Relaxed point defects in CaMg3O4 (P63/mmc)

Each is one defect in a periodic cell, named by the atoms that it adds and removes. Nearby atoms may have rearranged, and its site needn't be the most stable one. Unless it was free, the lattice is the bulk crystal's, which may come from another functional.

One interstitial Cu atom (Ca18CuMg54O72, charge +1), loosely relaxed in r2SCAN:
145
Lattice="9.1827 0 0 4.5913 7.9524 0 0 0 20.3357" pbc="T T T"
O 6.218 1.767 1.117
O 9.233 6.981 1.117
O 3.135 1.721 1.202
O 9.221 1.753 1.179
O 4.614 4.427 1.153
O 7.678 4.401 1.172
O 10.745 4.391 1.179
O 6.125 7.042 1.152
O 12.264 7.056 1.152
Mg 4.948 0.677 2.056
Mg 1.417 0.781 2.326
Mg 3.091 3.681 2.332
Mg 7.712 0.881 2.369
Mg 9.203 3.523 2.384
Mg 6.17 3.57 2.364
Mg 7.648 6.12 2.362
Mg 10.745 6.135 2.368
Mg 4.605 6.177 2.384
Cu 3.475 1.519 3.395
O 10.732 7.942 3.508
O 9.155 0 3.568
O 1.594 2.618 3.637
O 7.67 2.643 3.558
O 4.674 2.882 3.567
O 6.117 5.301 3.573
O 9.197 5.286 3.558
O 12.23 5.328 3.57
O 7.5 7.75 3.563
Ca 6.071 1.793 5.043
Ca 9.138 7.107 5.044
Ca 9.149 1.786 5.087
Ca 7.633 4.435 5.081
Ca 10.682 4.446 5.09
Ca 4.569 4.484 5.116
Ca 6.06 7.065 5.116
Ca 12.206 7.096 5.081
Ca 2.938 1.852 5.626
O 6.071 0.032 6.558
O 9.141 0.031 6.591
O 7.596 2.669 6.568
O 6.093 5.324 6.601
O 9.142 5.349 6.567
O 12.199 5.325 6.592
O 7.6 7.932 6.647
O 4.593 2.713 6.65
O 10.568 2.737 6.704
Mg 4.601 0.884 7.842
Mg 7.606 0.916 7.777
Mg 6.097 3.565 7.792
Mg 9.11 3.581 7.804
Mg 4.554 6.212 7.797
Mg 7.617 6.2 7.791
Mg 10.666 6.216 7.777
Mg 1.427 0.882 7.881
Mg 3.016 3.634 7.885
O 3.022 1.795 8.966
O 6.092 1.786 8.981
O 9.128 1.785 8.998
O 7.618 4.442 8.975
O 4.556 4.455 8.992
O 10.674 4.463 8.999
O 6.076 7.088 8.991
O 9.155 7.093 8.981
O 12.206 7.094 8.968
Mg 3.033 0.016 10.19
Mg 6.103 0.016 10.191
Mg 9.137 0.016 10.201
Mg 4.567 2.673 10.191
Mg 7.621 2.664 10.187
Mg 10.675 2.676 10.196
Mg 6.091 5.323 10.184
Mg 9.159 5.327 10.187
Mg 12.211 5.34 10.202
O 1.508 0.901 11.367
O 4.568 0.9 11.363
O 7.626 0.896 11.375
O 6.1 3.55 11.365
O 3.037 3.551 11.367
O 9.159 3.551 11.368
O 4.565 6.205 11.373
O 7.631 6.201 11.365
O 10.692 6.207 11.375
Mg 3.045 1.778 12.566
Mg 6.105 1.778 12.568
Mg 9.166 1.779 12.569
Mg 4.576 4.429 12.565
Mg 7.638 4.429 12.564
Mg 10.696 4.43 12.569
Mg 6.107 7.081 12.565
Mg 9.167 7.081 12.568
Mg 12.226 7.082 12.575
O 3.054 0.007 13.744
O 6.113 0.007 13.747
O 9.176 0.008 13.744
O 4.584 2.657 13.744
O 7.644 2.658 13.745
O 10.705 2.658 13.745
O 6.116 5.307 13.739
O 9.174 5.309 13.745
O 12.235 5.307 13.743
Ca 1.533 0.882 15.232
Ca 4.594 0.882 15.235
Ca 7.653 0.882 15.233
Ca 3.063 3.531 15.232
Ca 6.121 3.534 15.23
Ca 9.183 3.533 15.233
Ca 4.594 6.182 15.224
Ca 7.652 6.184 15.23
Ca 10.715 6.184 15.232
O 1.545 2.644 16.74
O 4.605 2.643 16.739
O 7.666 2.647 16.734
O 3.078 5.288 16.729
O 6.136 5.295 16.73
O 9.195 5.293 16.734
O 4.612 7.945 16.729
O 7.667 7.946 16.739
O 10.728 7.945 16.737
Mg 3.082 1.754 17.905
Mg 6.145 1.764 17.893
Mg 9.206 1.758 17.898
Mg 4.614 4.407 17.894
Mg 7.668 4.409 17.899
Mg 10.732 4.402 17.899
Mg 9.196 7.049 17.893
Mg 12.279 7.048 17.868
Mg 6.143 7.054 17.894
O 1.562 0.872 19.123
O 4.629 0.861 19.127
O 7.696 0.865 19.091
O 3.087 3.511 19.124
O 6.147 3.526 19.109
O 9.209 3.518 19.121
O 4.613 6.172 19.097
O 7.673 6.167 19.11
O 10.751 6.155 19.091
Mg 10.814 7.893 20.18
Mg 1.56 2.633 20.302
Mg 7.692 2.643 20.286
Mg 4.631 2.656 20.279
Mg 3.097 5.292 20.268
Mg 6.14 5.29 20.284
Mg 9.209 5.269 20.285
Mg 4.616 7.924 20.267
Mg 7.667 7.914 20.278

One interstitial Cu atom (Ca18CuMg54O72, charge +3), loosely relaxed in r2SCAN:
145
Lattice="9.1827 0 0 4.5913 7.9524 0 0 0 20.3357" pbc="T T T"
Cu 1.965 0.636 0.839
O 6.133 1.771 1.184
O 3.134 1.983 1.169
O 4.577 4.427 1.192
O 7.651 4.405 1.185
O 10.689 4.452 1.205
O 5.977 6.902 1.177
O 9.152 7.086 1.155
O 12.2 7.072 1.205
O 9.269 1.711 1.253
Mg 4.569 0.924 2.415
Mg 6.093 3.551 2.413
Mg 7.606 6.185 2.415
Mg 10.667 6.211 2.424
Mg 7.568 0.885 2.457
Mg 3.038 3.615 2.451
Mg 9.138 3.605 2.456
Mg 4.51 6.162 2.451
Mg 1.268 1.03 2.899
O 2.934 0.074 3.546
O 6.041 0.021 3.588
O 4.545 2.672 3.589
O 7.627 2.664 3.594
O 6.08 5.331 3.589
O 12.194 5.329 3.606
O 9.124 5.358 3.588
O 9.062 0.002 3.687
O 10.649 2.75 3.684
Ca 6.08 1.791 5.108
Ca 4.553 4.442 5.117
Ca 7.611 4.444 5.108
Ca 10.659 4.479 5.148
Ca 9.116 7.107 5.102
Ca 12.163 7.084 5.149
Ca 3.031 1.818 5.174
Ca 6.064 7.069 5.176
Ca 9.097 1.817 5.252
O 3.012 0.026 6.595
O 6.063 0.024 6.601
O 9.132 0.015 6.632
O 4.557 2.675 6.606
O 7.592 2.683 6.628
O 10.672 2.683 6.632
O 6.082 5.314 6.606
O 9.13 5.335 6.6
O 12.21 5.318 6.615
Mg 1.498 0.901 7.816
Mg 4.561 0.903 7.8
Mg 7.603 0.895 7.817
Mg 3.03 3.559 7.808
Mg 6.084 3.555 7.798
Mg 9.147 3.57 7.817
Mg 4.553 6.198 7.808
Mg 7.62 6.2 7.8
Mg 10.674 6.206 7.802
O 3.034 1.778 8.985
O 6.094 1.778 8.987
O 9.154 1.782 8.987
O 4.564 4.432 8.987
O 7.626 4.434 8.987
O 10.684 4.437 8.988
O 6.097 7.084 8.984
O 9.153 7.084 8.98
O 12.211 7.082 8.988
Mg 3.043 0.007 10.176
Mg 6.1 0.007 10.177
Mg 9.163 0.008 10.177
Mg 4.573 2.659 10.174
Mg 7.633 2.661 10.178
Mg 10.694 2.662 10.177
Mg 6.104 5.312 10.174
Mg 9.163 5.314 10.177
Mg 12.223 5.312 10.177
O 1.52 0.889 11.367
O 4.58 0.888 11.364
O 7.644 0.888 11.364
O 3.049 3.537 11.362
O 6.111 3.539 11.362
O 9.174 3.539 11.364
O 4.582 6.193 11.363
O 7.642 6.192 11.364
O 10.702 6.191 11.363
Mg 3.058 1.766 12.55
Mg 6.12 1.769 12.546
Mg 9.181 1.768 12.55
Mg 4.59 4.418 12.546
Mg 7.649 4.417 12.546
Mg 10.711 4.415 12.542
Mg 9.178 7.069 12.544
Mg 12.244 7.07 12.542
Mg 6.12 7.069 12.55
O 6.132 0.001 13.721
O 1.539 2.643 13.742
O 4.596 2.648 13.728
O 7.658 2.648 13.73
O 3.075 5.294 13.722
O 6.127 5.3 13.729
O 9.187 5.293 13.722
O 4.603 7.95 13.741
O 7.662 7.948 13.741
Ca 1.554 0.867 15.23
Ca 4.61 0.877 15.202
Ca 7.675 0.876 15.207
Ca 3.074 3.524 15.212
Ca 6.132 3.526 15.206
Ca 9.198 3.513 15.206
Ca 4.604 6.174 15.213
Ca 7.664 6.167 15.202
Ca 10.736 6.169 15.167
O 4.617 2.644 16.718
O 7.673 2.639 16.73
O 3.079 5.292 16.717
O 6.141 5.283 16.719
O 9.225 5.265 16.696
O 10.765 7.934 16.696
O 1.556 2.614 16.766
O 4.635 7.948 16.765
O 7.694 7.928 16.761
Mg 9.306 6.997 17.751
Mg 3.129 1.783 17.873
Mg 6.161 1.765 17.876
Mg 9.177 1.77 17.885
Mg 4.608 4.408 17.878
Mg 7.674 4.385 17.876
Mg 10.746 4.413 17.864
Mg 6.141 7.001 17.875
Mg 12.264 7.043 17.866
O 4.708 0.9 19.054
O 7.695 0.881 19.127
O 3.075 3.544 19.103
O 6.141 3.524 19.11
O 9.206 3.499 19.127
O 7.697 6.075 19.057
O 4.592 6.17 19.105
O 10.714 6.184 19.114
O 1.658 0.81 19.209
Mg 8.102 7.693 19.944
Mg 6.187 0.019 20.317
Mg 4.643 2.697 20.293
Mg 7.646 2.655 20.317
Mg 10.727 2.862 20.276
Mg 6.109 5.235 20.296
Mg 9.197 5.235 20.319
Mg 3.067 5.299 20.319
Mg 13.599 7.838 20.282

One interstitial Cu atom (Ca18CuMg54O72, charge -1, atomic moments summing to 1.2 μB), loosely relaxed in r2SCAN:
145
Lattice="9.1827 0 0 4.5913 7.9524 0 0 0 20.3357" pbc="T T T"
Mg 0.004 0.002 0.002
O 9.187 1.795 1.135
O 7.663 4.424 1.144
O 10.708 4.426 1.143
O 6.147 7.059 1.135
O 9.187 7.06 1.143
O 12.227 7.06 1.136
O 3.069 1.773 1.156
O 6.123 1.774 1.159
O 4.597 4.416 1.159
Mg 9.187 3.55 2.344
Mg 7.668 6.181 2.344
Mg 10.704 6.18 2.345
Mg 1.56 0.901 2.385
Mg 4.595 0.898 2.384
Mg 7.635 0.897 2.389
Mg 3.075 3.531 2.385
Mg 6.116 3.531 2.387
Mg 4.595 6.165 2.39
O 0.013 0.01 3.3
O 3.112 0.007 3.508
O 6.075 0.006 3.503
O 1.561 2.692 3.511
O 7.632 2.694 3.516
O 3.041 5.259 3.504
O 6.15 5.262 3.515
O 4.595 2.654 3.582
O 9.177 5.296 3.581
Ca 3.018 1.742 5.084
Ca 6.181 1.734 5.084
Ca 9.19 2.208 5.084
Ca 7.629 4.405 5.084
Ca 10.74 4.41 5.084
Ca 4.593 4.489 5.084
Ca 11.834 6.834 5.084
Ca 6.515 6.852 5.084
Ca 9.188 7.096 5.084
Cu 13.759 7.938 5.084
O 4.595 2.654 6.586
O 9.177 5.297 6.587
O 3.112 0.007 6.66
O 6.075 0.006 6.665
O 1.561 2.691 6.657
O 7.632 2.695 6.652
O 3.041 5.259 6.663
O 6.151 5.262 6.653
O 0.013 0.01 6.867
Mg 1.56 0.901 7.784
Mg 4.595 0.898 7.784
Mg 7.635 0.897 7.78
Mg 3.075 3.531 7.784
Mg 6.116 3.531 7.782
Mg 9.187 3.55 7.825
Mg 4.595 6.165 7.779
Mg 7.668 6.181 7.825
Mg 10.704 6.18 7.824
O 3.069 1.773 9.012
O 6.123 1.774 9.009
O 9.187 1.795 9.033
O 4.597 4.416 9.009
O 7.663 4.424 9.024
O 10.708 4.426 9.025
O 6.147 7.059 9.033
O 9.187 7.06 9.025
O 12.227 7.06 9.031
Mg 0.003 0.002 10.166
Mg 3.065 -0.001 10.188
Mg 6.126 0.002 10.187
Mg 1.532 2.655 10.188
Mg 4.596 2.654 10.182
Mg 7.658 2.654 10.188
Mg 3.064 5.305 10.187
Mg 6.128 5.305 10.187
Mg 9.185 5.303 10.206
O 1.536 0.887 11.396
O 4.595 0.886 11.394
O 7.655 0.887 11.397
O 3.065 3.537 11.394
O 6.126 3.537 11.394
O 9.186 3.54 11.408
O 4.596 6.186 11.396
O 7.659 6.186 11.408
O 10.715 6.187 11.405
Mg 3.065 1.769 12.573
Mg 6.126 1.77 12.573
Mg 9.187 1.768 12.573
Mg 4.595 4.42 12.573
Mg 7.655 4.42 12.579
Mg 10.717 4.421 12.578
Mg 6.125 7.072 12.573
Mg 9.187 7.071 12.578
Mg 12.248 7.072 12.571
O 0.004 0.003 13.763
O 3.066 0.004 13.764
O 6.126 0.004 13.764
O 1.537 2.654 13.764
O 4.596 2.653 13.762
O 7.656 2.653 13.765
O 3.067 5.304 13.764
O 6.125 5.304 13.764
O 9.188 5.305 13.769
Ca 1.534 0.885 15.251
Ca 4.594 0.886 15.251
Ca 7.655 0.885 15.251
Ca 3.065 3.535 15.251
Ca 6.123 3.536 15.251
Ca 9.186 3.534 15.251
Ca 4.594 6.187 15.251
Ca 7.653 6.188 15.251
Ca 10.718 6.188 15.251
O 0.005 0.003 16.741
O 3.067 0.005 16.74
O 6.127 0.004 16.74
O 1.537 2.654 16.74
O 4.596 2.654 16.742
O 7.656 2.653 16.739
O 3.067 5.304 16.74
O 6.125 5.304 16.74
O 9.188 5.305 16.735
Mg 3.065 1.77 17.929
Mg 6.126 1.77 17.93
Mg 9.187 1.768 17.93
Mg 4.595 4.42 17.93
Mg 7.656 4.42 17.924
Mg 10.718 4.421 17.925
Mg 6.125 7.072 17.93
Mg 9.187 7.072 17.925
Mg 12.249 7.072 17.931
O 1.536 0.887 19.108
O 4.596 0.886 19.109
O 7.655 0.887 19.107
O 3.065 3.537 19.109
O 6.126 3.537 19.11
O 9.187 3.54 19.096
O 4.596 6.186 19.107
O 7.659 6.186 19.096
O 10.715 6.187 19.098
Mg 3.066 -0.001 20.315
Mg 6.126 0.002 20.317
Mg 1.532 2.655 20.315
Mg 4.596 2.654 20.322
Mg 7.658 2.654 20.316
Mg 3.064 5.305 20.317
Mg 6.128 5.305 20.316
Mg 9.186 5.303 20.297

One interstitial Cu atom (Ca18CuMg54O72, atomic moments summing to 0.6 μB), loosely relaxed in r2SCAN:
145
Lattice="9.1827 0 0 4.5913 7.9524 0 0 0 20.3357" pbc="T T T"
O 6.222 1.757 1.098
O 4.617 4.429 1.13
O 6.125 7.039 1.128
O 9.242 6.982 1.097
O 12.279 7.048 1.128
O 3.138 1.72 1.171
O 9.229 1.744 1.164
O 7.679 4.401 1.151
O 10.756 4.387 1.164
Mg 4.966 0.663 2.074
Mg 1.43 0.78 2.344
Mg 3.098 3.675 2.349
Mg 7.717 0.877 2.38
Mg 9.213 3.516 2.389
Mg 6.178 3.572 2.37
Mg 7.648 6.111 2.367
Mg 10.751 6.13 2.38
Mg 4.608 6.176 2.39
Cu 3.505 1.508 3.42
O 7.685 2.647 3.526
O 4.67 2.946 3.528
O 9.2 5.269 3.526
O 7.449 7.73 3.52
O 10.786 7.91 3.471
O 1.579 2.625 3.635
O 6.12 5.302 3.564
O 12.231 5.332 3.572
O 13.745 7.949 3.569
Ca 6.01 1.801 5.039
Ca 9.103 7.153 5.037
Ca 9.127 1.792 5.098
Ca 7.626 4.437 5.079
Ca 4.565 4.484 5.119
Ca 10.668 4.46 5.1
Ca 6.06 7.07 5.117
Ca 12.189 7.105 5.089
Ca 2.944 1.846 5.615
O 6.102 0.015 6.605
O 9.137 0.032 6.6
O 7.602 2.679 6.602
O 6.088 5.327 6.612
O 9.135 5.338 6.603
O 12.195 5.33 6.602
O 10.556 2.744 6.723
O 4.571 2.751 6.692
O 7.56 7.931 6.688
Mg 4.598 0.885 7.809
Mg 7.598 0.917 7.764
Mg 6.092 3.567 7.783
Mg 9.1 3.586 7.801
Mg 4.547 6.216 7.793
Mg 7.613 6.203 7.782
Mg 10.661 6.223 7.765
Mg 1.424 0.885 7.871
Mg 3.011 3.634 7.874
O 3.015 1.799 8.989
O 6.089 1.788 8.998
O 9.124 1.782 9.017
O 7.61 4.446 8.994
O 4.551 4.462 9.013
O 10.674 4.467 9.017
O 6.068 7.089 9.012
O 9.15 7.093 8.997
O 12.208 7.094 8.992
Mg 3.032 0.021 10.177
Mg 6.096 0.018 10.179
Mg 9.134 0.015 10.195
Mg 4.562 2.671 10.178
Mg 7.617 2.666 10.181
Mg 10.672 2.678 10.186
Mg 6.085 5.326 10.181
Mg 9.155 5.33 10.181
Mg 12.209 5.342 10.195
O 1.506 0.901 11.38
O 4.567 0.901 11.377
O 7.624 0.897 11.386
O 6.097 3.55 11.376
O 3.036 3.552 11.38
O 9.157 3.552 11.381
O 4.563 6.205 11.389
O 7.629 6.203 11.376
O 10.69 6.208 11.386
Mg 3.044 1.779 12.559
Mg 6.104 1.778 12.562
Mg 9.166 1.779 12.564
Mg 4.574 4.428 12.56
Mg 7.636 4.429 12.559
Mg 10.696 4.43 12.563
Mg 6.106 7.082 12.56
Mg 9.167 7.082 12.562
Mg 12.225 7.082 12.57
O 3.055 0.007 13.748
O 9.176 0.008 13.749
O 4.585 2.656 13.748
O 7.645 2.658 13.748
O 10.706 2.658 13.749
O 6.116 5.307 13.744
O 9.175 5.308 13.748
O 12.236 5.307 13.749
O 6.114 0.007 13.752
Ca 1.536 0.882 15.231
Ca 4.595 0.88 15.233
Ca 7.656 0.883 15.231
Ca 3.064 3.529 15.231
Ca 6.126 3.531 15.229
Ca 9.185 3.532 15.233
Ca 4.597 6.181 15.223
Ca 7.656 6.182 15.229
Ca 10.715 6.18 15.231
O 1.548 2.642 16.732
O 4.609 2.641 16.73
O 7.67 2.644 16.729
O 3.082 5.288 16.72
O 6.14 5.292 16.723
O 9.199 5.291 16.729
O 4.614 7.943 16.72
O 7.671 7.944 16.73
O 10.733 7.942 16.727
Mg 3.087 1.752 17.91
Mg 6.148 1.76 17.898
Mg 9.212 1.755 17.903
Mg 4.618 4.403 17.897
Mg 7.673 4.406 17.904
Mg 10.739 4.398 17.903
Mg 9.202 7.049 17.898
Mg 12.284 7.045 17.872
Mg 6.148 7.053 17.898
O 1.565 0.868 19.107
O 4.635 0.858 19.106
O 7.7 0.862 19.079
O 3.092 3.511 19.108
O 6.151 3.521 19.097
O 9.216 3.515 19.11
O 4.619 6.169 19.077
O 7.678 6.166 19.096
O 10.756 6.153 19.079
Mg 10.818 7.891 20.191
Mg 1.573 2.626 20.312
Mg 4.632 2.649 20.291
Mg 7.699 2.641 20.292
Mg 3.104 5.29 20.275
Mg 6.141 5.289 20.286
Mg 9.215 5.264 20.291
Mg 4.622 7.919 20.275
Mg 7.674 7.916 20.289

One interstitial Cu atom (Ca18CuMg54O72, charge +2, atomic moments summing to 0.9 μB), loosely relaxed in r2SCAN:
145
Lattice="9.1827 0 0 4.5913 7.9524 0 0 0 20.3357" pbc="T T T"
O 6.222 1.787 1.125
O 9.217 6.971 1.126
O 3.176 1.702 1.25
O 9.211 1.769 1.181
O 4.607 4.431 1.166
O 7.668 4.409 1.177
O 10.727 4.394 1.181
O 6.12 7.051 1.167
O 12.246 7.069 1.166
Mg 4.995 0.65 2.026
Mg 1.324 0.757 2.312
Mg 3.069 3.781 2.31
Mg 7.698 0.897 2.372
Mg 9.175 3.541 2.37
Mg 6.168 3.579 2.36
Mg 7.639 6.124 2.361
Mg 10.725 6.14 2.373
Mg 4.595 6.185 2.385
Cu 3.386 1.582 3.209
O 6.09 0.018 3.532
O 1.628 2.593 3.631
O 7.661 2.649 3.565
O 4.624 2.843 3.571
O 6.111 5.309 3.579
O 9.189 5.293 3.565
O 12.222 5.343 3.577
O 7.51 7.83 3.573
O 13.729 7.952 3.576
Ca 6.107 1.799 5.098
Ca 9.146 1.784 5.111
Ca 7.631 4.433 5.102
Ca 10.682 4.445 5.112
Ca 4.574 4.489 5.143
Ca 6.056 7.056 5.142
Ca 9.149 7.072 5.097
Ca 12.196 7.1 5.103
Ca 2.967 1.826 5.589
O 6.07 0.031 6.558
O 9.145 0.025 6.584
O 4.596 2.703 6.626
O 7.614 2.664 6.573
O 6.095 5.319 6.6
O 9.153 5.33 6.571
O 12.204 5.322 6.584
O 7.61 7.926 6.626
O 10.607 2.712 6.677
Mg 7.617 0.909 7.801
Mg 6.103 3.56 7.811
Mg 9.131 3.566 7.821
Mg 4.557 6.208 7.819
Mg 7.623 6.192 7.811
Mg 10.675 6.206 7.801
Mg 1.443 0.878 7.891
Mg 4.602 0.88 7.862
Mg 3.025 3.618 7.892
O 3.031 1.787 8.96
O 6.097 1.781 8.976
O 9.138 1.781 8.991
O 4.562 4.446 8.985
O 7.625 4.435 8.971
O 10.68 4.452 8.991
O 6.085 7.082 8.984
O 9.16 7.085 8.975
O 12.21 7.089 8.965
Mg 3.039 0.01 10.202
Mg 6.107 0.011 10.203
Mg 9.145 0.011 10.21
Mg 4.573 2.668 10.202
Mg 7.627 2.661 10.197
Mg 10.682 2.671 10.207
Mg 6.097 5.318 10.196
Mg 9.163 5.321 10.197
Mg 12.217 5.332 10.211
O 1.512 0.896 11.365
O 4.573 0.896 11.363
O 7.631 0.893 11.373
O 3.042 3.546 11.365
O 6.104 3.546 11.365
O 9.163 3.548 11.367
O 4.569 6.2 11.37
O 7.635 6.198 11.364
O 10.696 6.201 11.373
Mg 3.049 1.775 12.568
Mg 6.109 1.775 12.569
Mg 9.17 1.777 12.569
Mg 4.579 4.426 12.567
Mg 7.64 4.426 12.566
Mg 10.699 4.426 12.57
Mg 6.11 7.077 12.567
Mg 9.171 7.078 12.569
Mg 12.23 7.078 12.575
O 3.056 0.006 13.746
O 6.116 0.005 13.748
O 9.179 0.007 13.745
O 4.586 2.655 13.746
O 7.647 2.656 13.744
O 10.708 2.656 13.746
O 6.118 5.306 13.741
O 9.177 5.307 13.745
O 12.238 5.304 13.745
Ca 1.535 0.883 15.227
Ca 4.593 0.882 15.229
Ca 7.656 0.882 15.222
Ca 3.063 3.529 15.227
Ca 6.122 3.533 15.222
Ca 9.185 3.532 15.224
Ca 4.595 6.182 15.216
Ca 7.653 6.185 15.222
Ca 10.717 6.182 15.222
O 1.546 2.645 16.748
O 4.604 2.643 16.748
O 7.666 2.647 16.735
O 3.079 5.288 16.736
O 6.135 5.297 16.732
O 9.195 5.295 16.734
O 4.614 7.947 16.736
O 7.667 7.948 16.748
O 10.728 7.945 16.742
Mg 3.081 1.757 17.899
Mg 6.146 1.767 17.875
Mg 9.201 1.763 17.88
Mg 4.617 4.41 17.879
Mg 7.666 4.412 17.879
Mg 10.727 4.407 17.88
Mg 12.279 7.049 17.851
Mg 6.143 7.053 17.879
Mg 9.195 7.05 17.875
O 4.626 0.864 19.148
O 7.696 0.872 19.093
O 6.147 3.531 19.11
O 9.201 3.525 19.119
O 4.612 6.175 19.106
O 7.669 6.167 19.111
O 10.747 6.155 19.094
O 1.569 0.881 19.151
O 3.084 3.505 19.152
Mg 3.091 5.305 20.246
Mg 4.605 7.928 20.247
Mg 10.82 7.893 20.152
Mg 4.654 2.669 20.258
Mg 7.684 2.652 20.267
Mg 10.702 2.659 20.267
Mg 6.138 5.294 20.273
Mg 9.198 5.275 20.267
Mg 7.669 7.891 20.259
